Relaxed point defects in Rb3DyO3 (C2/m)

Each is one defect in a periodic cell, named by the atoms that it adds and removes. Nearby atoms may have rearranged, and its site needn't be the most stable one. Unless it was free, the lattice is the bulk crystal's, which may come from another functional.

Rb in place of one O atom (Dy8O23Rb25, charge +1), loosely relaxed in r2SCAN+rVV10:
56
Lattice="4.9717 6.0402 -7.0061 -4.9717 6.0402 7.0061 10.3734 6.0402 6.9948" pbc="T T T"
Rb 8.311 9.092 -3.312
Dy 5.796 6.022 -2.482
O 3.65 6.006 -2.357
O 6.515 7.727 -1.59
O 10.198 10.384 -1.583
O 2.539 10.229 -1.547
Rb 1.18 6.114 -1.099
Rb 3.996 3.91 -0.129
Rb 4.156 8.069 -0.108
Rb 7.632 9.726 0.098
Rb 2.347 1.538 1.023
Rb 10.222 12.044 1.046
Rb 6.552 5.891 1.134
Rb 2.321 10.173 1.184
O 1.087 7.664 1.434
O 1.281 4.231 1.534
O 5.057 10.24 1.541
O 8.962 7.738 1.641
O 12.693 10.406 1.62
O 7.832 12.113 2.263
Dy 2.007 6.023 2.401
O 4.171 6.063 2.361
Dy 5.696 12.019 2.449
Dy 13.544 12.064 2.496
Rb -0.605 3.214 3.51
Rb 7.201 8.911 3.515
Rb 10.899 14.96 3.506
Rb -0.438 8.819 3.554
Rb 11.085 9.105 3.551
Rb 3.734 9.375 4.027
Dy 8.154 12.035 4.426
Dy -3.205 5.968 4.639
O 2.217 6.047 4.591
Dy 4.385 6.057 4.553
O 6.013 11.712 4.594
O 9.227 10.43 5.184
O -2.262 7.718 5.332
O 8.836 13.791 5.312
O 5.331 7.687 5.476
O 1.56 10.451 5.56
Rb 7.621 6.037 6.028
Rb -0.05 5.946 6.145
Rb 3.933 12.332 6.14
Rb 9.898 15.665 6.783
Rb 9.905 8.554 6.856
Rb 6.361 9.701 7.076
Rb 6.432 14.535 7.067
Rb 2.597 8.351 7.162
Rb 9.074 12.103 7.874
O 7.73 7.718 8.671
O 0.019 7.819 8.684
O 3.924 10.339 8.721
O 6.919 11.933 9.464
Dy 4.773 12.06 9.569
Rb 2.058 9.153 10.524
O 5.006 12.12 11.742

Rb in place of one O atom (Dy8O23Rb25, charge +2, atomic moments summing to 0.5 μB), loosely relaxed in r2SCAN+rVV10:
56
Lattice="4.9717 6.0402 -7.0061 -4.9717 6.0402 7.0061 10.3734 6.0402 6.9948" pbc="T T T"
Rb 8.321 9.113 -3.3
Dy 5.846 6.018 -2.542
O 3.712 6.001 -2.445
O 6.516 7.701 -1.62
O 10.183 10.388 -1.577
O 2.53 10.234 -1.503
Rb 1.21 6.105 -1.119
Rb 4.018 3.925 -0.096
Rb 4.164 8.055 -0.09
Rb 7.636 9.718 0.103
Rb 2.31 1.542 1.035
Rb 10.223 12.048 1.047
Rb 6.564 5.908 1.145
Rb 2.307 10.181 1.198
O 1.087 7.684 1.441
O 1.258 4.214 1.541
O 5.016 10.24 1.549
O 12.715 10.418 1.621
O 8.971 7.734 1.654
O 4.156 6.042 2.349
O 7.837 12.119 2.256
Dy 1.993 6.021 2.395
Dy 5.706 12.009 2.444
Dy 13.598 12.068 2.426
Rb -0.657 3.238 3.543
Rb 7.21 8.918 3.522
Rb 11.082 9.1 3.531
Rb 10.877 14.961 3.497
Rb -0.461 8.8 3.597
Rb 3.765 9.361 4.034
Dy 8.153 12.039 4.424
Dy 4.37 6.057 4.549
O 2.2 6.058 4.581
O 6.007 11.698 4.582
Dy -3.197 5.973 4.663
O 9.264 10.452 5.166
O 8.842 13.795 5.303
O -2.275 7.732 5.38
O 5.331 7.679 5.475
O 1.57 10.475 5.529
Rb 7.59 6.015 5.984
Rb -0.046 5.947 6.157
Rb 3.958 12.326 6.166
Rb 9.891 8.577 6.822
Rb 9.902 15.639 6.762
Rb 6.35 9.703 7.079
Rb 6.43 14.538 7.067
Rb 2.598 8.359 7.165
Rb 9.072 12.107 7.866
O 7.73 7.703 8.678
O -0.048 7.792 8.703
O 3.924 10.347 8.733
O 6.927 11.929 9.492
Dy 4.777 12.061 9.592
Rb 2.039 9.144 10.519
O 5.021 12.126 11.781

Rb in place of one Dy atom (Dy7O24Rb25, charge -2), relaxed in r2SCAN+rVV10:
56
Lattice="4.9717 6.0402 -7.0061 -4.9717 6.0402 7.0061 10.3734 6.0402 6.9948" pbc="T T T"
O 4.989 6.038 -5.512
Rb 8.164 9.044 -3.394
Rb 4.416 8.952 -3.337
Rb 6.024 6.033 -2.903
O 3.297 6.077 -2.529
O 10.397 10.366 -1.728
O 2.698 10.393 -1.597
O 6.494 8.089 -1.362
Rb 1.272 6.04 -0.92
Rb 0.011 2.396 0.008
Rb 3.956 3.67 0.02
Rb 3.971 8.402 0.012
Rb 0.009 9.682 0.009
Rb 7.793 9.827 0.085
Rb 6.348 6.025 0.757
Rb 10.248 12.083 0.894
Rb 2.603 12.068 0.954
O 8.93 7.768 1.602
O 12.445 10.377 1.57
O 1.078 4.33 1.77
O 1.08 7.748 1.769
O 4.933 10.376 1.77
O 4.133 6.031 2.269
Dy 13.44 12.087 2.348
O 7.96 12.08 2.35
Dy 1.991 6.038 2.549
Dy 5.81 12.078 2.586
Rb 7.152 8.976 3.448
Rb 10.998 9.137 3.55
Rb 3.19 9.074 3.62
Rb 11.014 15.016 3.553
Rb -0.567 9.168 3.657
Dy 4.59 6.035 4.419
Dy -3.157 6.04 4.543
Dy 8.346 12.08 4.51
O 2.46 6.037 4.698
O 6.202 12.082 4.749
O 5.422 7.749 5.272
O -2.286 7.736 5.404
O 9.175 10.368 5.353
O 9.177 13.793 5.353
O 1.491 10.008 5.644
Rb 3.849 12.107 6.018
Rb 7.838 6.041 6.086
Rb 0.158 6.065 6.075
Rb 6.499 9.722 6.952
Rb 6.515 14.441 6.961
Rb 2.826 8.295 7.088
Rb 9.166 12.071 7.976
O 7.481 7.752 8.558
O 3.953 10.353 8.604
O -0.042 7.737 8.772
O 6.922 12.078 9.364
Dy 4.768 12.078 9.457
Rb 2.182 9.139 10.455
O 5.06 12.072 11.608

Rb in place of one Dy atom (Dy7O24Rb25, charge -1, atomic moments summing to 0.9 μB), relaxed in r2SCAN+rVV10:
56
Lattice="4.9717 6.0402 -7.0061 -4.9717 6.0402 7.0061 10.3734 6.0402 6.9948" pbc="T T T"
O 5.058 6.037 -5.352
Rb 8.249 9.051 -3.481
Rb 4.365 8.993 -3.439
Rb 6.04 6.029 -2.768
O 3.368 6.08 -2.436
O 10.377 10.357 -1.673
O 2.669 10.389 -1.624
O 6.507 8.139 -1.419
Rb 1.235 6.041 -0.949
Rb 0.001 2.368 0.027
Rb 3.845 3.674 -0.019
Rb 3.86 8.397 -0.025
Rb 0.001 9.71 0.024
Rb 7.775 9.865 0.098
Rb 6.356 6.018 0.808
Rb 2.605 12.063 0.941
Rb 10.298 12.078 0.957
O 8.867 7.745 1.562
O 12.517 10.364 1.637
O 1.14 4.322 1.732
O 1.137 7.753 1.732
O 4.978 10.363 1.69
O 4.164 6.036 2.318
O 7.979 12.079 2.332
Dy 13.481 12.089 2.433
Dy 2.011 6.038 2.546
Dy 5.827 12.079 2.524
Rb 7.144 8.968 3.485
Rb -0.62 9.124 3.549
Rb 3.273 9.068 3.536
Rb 10.949 9.132 3.549
Rb 10.971 15.023 3.55
Dy -3.183 6.042 4.522
Dy 4.582 6.035 4.478
Dy 8.328 12.079 4.51
O 2.445 6.037 4.707
O 6.176 12.085 4.689
O 5.398 7.759 5.329
O -2.314 7.743 5.375
O 9.147 10.368 5.371
O 9.152 13.792 5.366
O 1.498 9.95 5.585
Rb 0.114 6.07 6.015
Rb 7.845 6.045 6.119
Rb 3.915 12.11 6.056
Rb 6.536 9.712 6.987
Rb 6.554 14.454 7
Rb 2.814 8.26 7.101
Rb 9.164 12.064 7.985
O 7.553 7.764 8.62
O 3.888 10.378 8.565
O 0.005 7.75 8.685
O 6.887 12.078 9.342
Dy 4.734 12.079 9.447
Rb 2.179 9.147 10.495
O 5.033 12.075 11.599

Dy in place of one Rb atom (Dy9O24Rb23, charge +2), relaxed in r2SCAN+rVV10:
56
Lattice="4.9717 6.0402 -7.0061 -4.9717 6.0402 7.0061 10.3734 6.0402 6.9948" pbc="T T T"
Rb 8.452 8.867 -3.386
Rb 4.594 9.318 -3.185
O 3.39 6.627 -2.657
Dy 5.476 5.969 -2.386
O 10.363 10.38 -1.761
O 6.62 7.584 -1.698
O 2.745 10.667 -1.501
O 1.643 1.932 -0.993
Rb 1.336 6.221 -1.003
Rb 7.673 9.565 -0.009
Rb 3.765 8.501 0.122
Rb 3.845 3.528 0.202
Rb 10.214 12.09 0.785
Rb 6.458 5.896 1.016
Rb 2.615 12.174 1.183
O 0.962 4.243 1.386
O 12.6 10.671 1.481
O 8.728 7.587 1.68
O 1.092 7.677 1.695
O 4.989 10.38 1.737
O 4.028 5.968 2.208
Dy 13.769 12.248 2.205
Dy 1.904 5.9 2.412
O 8.135 11.773 2.441
O 0.401 11.498 2.504
Dy 5.979 12.02 2.585
Rb 10.753 9.321 3.166
Rb -0.781 8.934 3.41
Rb 6.895 8.868 3.367
Rb 2.945 9.203 3.493
Rb 11.153 14.974 3.57
Dy 4.398 5.979 4.398
O 2.241 5.729 4.544
Dy 8.472 11.941 4.573
O 6.348 12.008 4.775
O 5.125 7.725 5.288
O 9.282 13.719 5.291
O 1.073 10.239 5.59
O 9.416 10.285 5.599
Rb 7.759 6.132 5.8
Rb 3.92 11.936 5.97
Rb 0.161 6.053 6.196
Rb 6.532 9.568 6.782
Rb 6.614 14.543 6.864
Rb 2.705 8.434 6.997
Dy 10.374 8.981 6.989
Rb 10.375 15.758 6.989
O 8.73 7.975 7.975
Rb 9.041 12.258 7.988
O 4.332 10.239 8.4
O 0.277 7.724 8.702
Dy 4.9 12.01 9.369
O 6.986 12.668 9.641
Rb 2.457 9.199 10.497
O 5.003 11.496 11.486
Dy 6.981 12.245 11.774
